Relaxed crystal structures

Hg2Sb3Cl (C2/c), relaxed in r2SCAN+rVV10:
{"group": "C2/c", "cell": {"a": 7.978, "b": 10.436, "c": 9.077, "beta": 103.57}, "sites": [["Hg", "8f", 0.2283, 0.1463, 0.1492], ["Sb", "4e", 0, 0.2972, 0.25], ["Sb", "8f", 0.1649, 0.4494, 0.499], ["Cl", "4e", 0, 0.8293, 0.25]]}

Hg2As3Br (C2/c), relaxed in r2SCAN+rVV10:
{"group": "C2/c", "cell": {"a": 8.12, "b": 9.321, "c": 8.168, "beta": 99.22}, "sites": [["Hg", "8f", 0.2214, 0.132, 0.1539], ["As", "4e", 0, 0.2951, 0.25], ["As", "8f", 0.1293, 0.4387, 0.4856], ["Br", "4e", 0, 0.8652, 0.25]]}

Hg2As3Cl (C2/c), relaxed in r2SCAN+rVV10:
{"group": "C2/c", "cell": {"a": 7.972, "b": 9.219, "c": 8.191, "beta": 100.17}, "sites": [["Hg", "8f", 0.2203, 0.1325, 0.1513], ["As", "4e", 0, 0.2955, 0.25], ["As", "8f", 0.1322, 0.4381, 0.488], ["Cl", "4e", 0, 0.8619, 0.25]]}

Hg2As3F (C2/c), relaxed in r2SCAN+rVV10:
{"group": "C2/c", "cell": {"a": 7.148, "b": 9.724, "c": 8.291, "beta": 104.98}, "sites": [["Hg", "8f", 0.2312, 0.1557, 0.1523], ["As", "4e", 0, 0.3145, 0.25], ["As", "8f", 0.1568, 0.4538, 0.4906], ["F", "4e", 0, 0.8076, 0.25]]}

Hg2Sb3Br (C2/c), relaxed in r2SCAN+rVV10:
{"group": "C2/c", "cell": {"a": 8.235, "b": 10.333, "c": 9.034, "beta": 102.22}, "sites": [["Hg", "8f", 0.2266, 0.14, 0.1502], ["Sb", "4e", 0, 0.2911, 0.25], ["Sb", "8f", 0.157, 0.4449, 0.4975], ["Br", "4e", 0, 0.8402, 0.25]]}

Cd2As3I (C2/c), relaxed in r2SCAN+rVV10:
{"group": "C2/c", "cell": {"a": 8.469, "b": 9.618, "c": 7.98, "beta": 100.76}, "sites": [["Cd", "8f", 0.2552, 0.1447, 0.2086], ["As", "4e", 0, 0.2902, 0.25], ["As", "8f", 0.1242, 0.4524, 0.4702], ["I", "4e", 0, 0.8736, 0.25]]}

Cd2P3I (C2/c), relaxed in r2SCAN+rVV10:
{"group": "C2/c", "cell": {"a": 8.275, "b": 9.312, "c": 7.523, "beta": 99.68}, "sites": [["Cd", "8f", 0.2476, 0.1427, 0.2171], ["P", "4e", 0, 0.3045, 0.25], ["P", "8f", 0.1115, 0.4541, 0.4626], ["I", "4e", 0, 0.879, 0.25]]}

Hg2As3I (C2/c), relaxed in r2SCAN+rVV10:
{"group": "C2/c", "cell": {"a": 8.335, "b": 9.526, "c": 8.156, "beta": 97.96}, "sites": [["Hg", "8f", 0.2254, 0.1341, 0.1596], ["As", "4e", 0, 0.2958, 0.25], ["As", "8f", 0.1257, 0.4412, 0.481], ["I", "4e", 0, 0.8679, 0.25]]}

Hg2Sb3I (C2/c), relaxed in r2SCAN+rVV10:
{"group": "C2/c", "cell": {"a": 8.591, "b": 10.299, "c": 8.97, "beta": 100.48}, "sites": [["Hg", "8f", 0.2246, 0.132, 0.1526], ["Sb", "4e", 0, 0.2838, 0.25], ["Sb", "8f", 0.1475, 0.4405, 0.4948], ["I", "4e", 0, 0.8504, 0.25]]}

Hg2P3Cl (C2/c), relaxed in r2SCAN+rVV10:
{"group": "C2/c", "cell": {"a": 7.856, "b": 8.85, "c": 7.629, "beta": 98.45}, "sites": [["Hg", "8f", 0.2231, 0.1348, 0.1655], ["P", "4e", 0, 0.305, 0.25], ["P", "8f", 0.118, 0.4422, 0.4756], ["Cl", "4e", 0, 0.8717, 0.25]]}
